Relaxed crystal structures

Li11N4 (P-6m2), relaxed in r2SCAN:
{"group": "P-6m2", "cell": {"a": 7.238, "c": 3.862}, "sites": [["Li", "3j", 0.4922, 0.5078, 0], ["Li", "3j", 0.1234, 0.8766, 0], ["Li", "1e", "2/3", "1/3", 0], ["Li", "1d", "1/3", "2/3", 0.5], ["Li", "3k", 0.825, 0.175, 0.5], ["N", "1c", "1/3", "2/3", 0], ["N", "3j", 0.824, 0.176, 0]]}

Li9BN4 (P2/m), relaxed in r2SCAN:
{"group": "P2/m", "cell": {"a": 6.345, "b": 3.509, "c": 6.581, "beta": 113}, "sites": [["B", "1a", 0, 0, 0], ["Li", "1e", 0.5, 0.5, 0], ["N", "2m", 0.0952, 0, 0.2225], ["N", "2n", 0.6165, 0.5, 0.3068], ["Li", "2m", 0.2222, 0, 0.5621], ["Li", "2n", 0.6851, 0.5, 0.6321], ["Li", "2m", 0.4308, 0, 0.2214], ["Li", "2n", 0.9054, 0.5, 0.239]]}

Li9BN4 (C2/m), relaxed in r2SCAN:
{"group": "C2/m", "cell": {"a": 12.668, "b": 7.012, "c": 7.115, "beta": 122.08}, "sites": [["Li", "4g", 0, 0.2068, 0], ["Li", "4i", 0.0497, 0, 0.397], ["Li", "4i", 0.1683, 0, 0.268], ["Li", "4i", 0.3814, 0, 0.8182], ["Li", "4i", 0.4063, 0, 0.5458], ["Li", "8j", 0.0825, 0.2694, 0.7657], ["Li", "8j", 0.2207, 0.2214, 0.6301], ["B", "4i", 0.2374, 0, 0.9887], ["N", "4i", 0.1654, 0, 0.7652], ["N", "4i", 0.3101, 0, 0.2122], ["N", "8j", 0.0958, 0.2532, 0.304]]}

Li9BN4 (C2/m), relaxed in HSE06:
{"group": "C2/m", "cell": {"a": 12.625, "b": 6.989, "c": 7.097, "beta": 122.01}, "sites": [["Li", "4g", 0, 0.2071, 0], ["Li", "4i", 0.0497, 0, 0.3968], ["Li", "4i", 0.1685, 0, 0.2685], ["Li", "4i", 0.3815, 0, 0.8171], ["Li", "4i", 0.4056, 0, 0.5447], ["Li", "8j", 0.0817, 0.2695, 0.7636], ["Li", "8j", 0.2207, 0.2208, 0.6297], ["B", "4i", 0.2374, 0, 0.9884], ["N", "4i", 0.1653, 0, 0.7652], ["N", "4i", 0.3102, 0, 0.2116], ["N", "8j", 0.0957, 0.2532, 0.3039]]}

Li9BN4 (C2/c), relaxed in r2SCAN:
{"group": "C2/c", "cell": {"a": 12.712, "b": 7.274, "c": 6.153, "beta": 107.62}, "sites": [["B", "4e", 0, 0.8902, 0.25], ["Li", "4e", 0, 0.3766, 0.25], ["N", "8f", 0.1113, 0.8898, 0.3084], ["N", "8f", 0.1521, 0.3826, 0.3451], ["Li", "8f", 0.2852, 0.9133, 0.4218], ["Li", "8f", 0.3146, 0.3518, 0.4677], ["Li", "8f", 0.1162, 0.8547, 0.6438], ["Li", "8f", 0.1119, 0.3812, 0.6685]]}

Li9BN4 (C2/m), relaxed in r2SCAN:
{"group": "C2/m", "cell": {"a": 13.133, "b": 3.537, "c": 6.142, "beta": 99.84}, "sites": [["B", "2a", 0, 0, 0], ["Li", "2d", 0, 0.5, 0.5], ["N", "4i", 0.1045, 0, 0.0268], ["N", "4i", 0.6433, 0, 0.556], ["Li", "4i", 0.3407, 0, 0.1145], ["Li", "4i", 0.7955, 0, 0.5916], ["Li", "4i", 0.1151, 0, 0.6747], ["Li", "4i", 0.6063, 0, 0.2296]]}
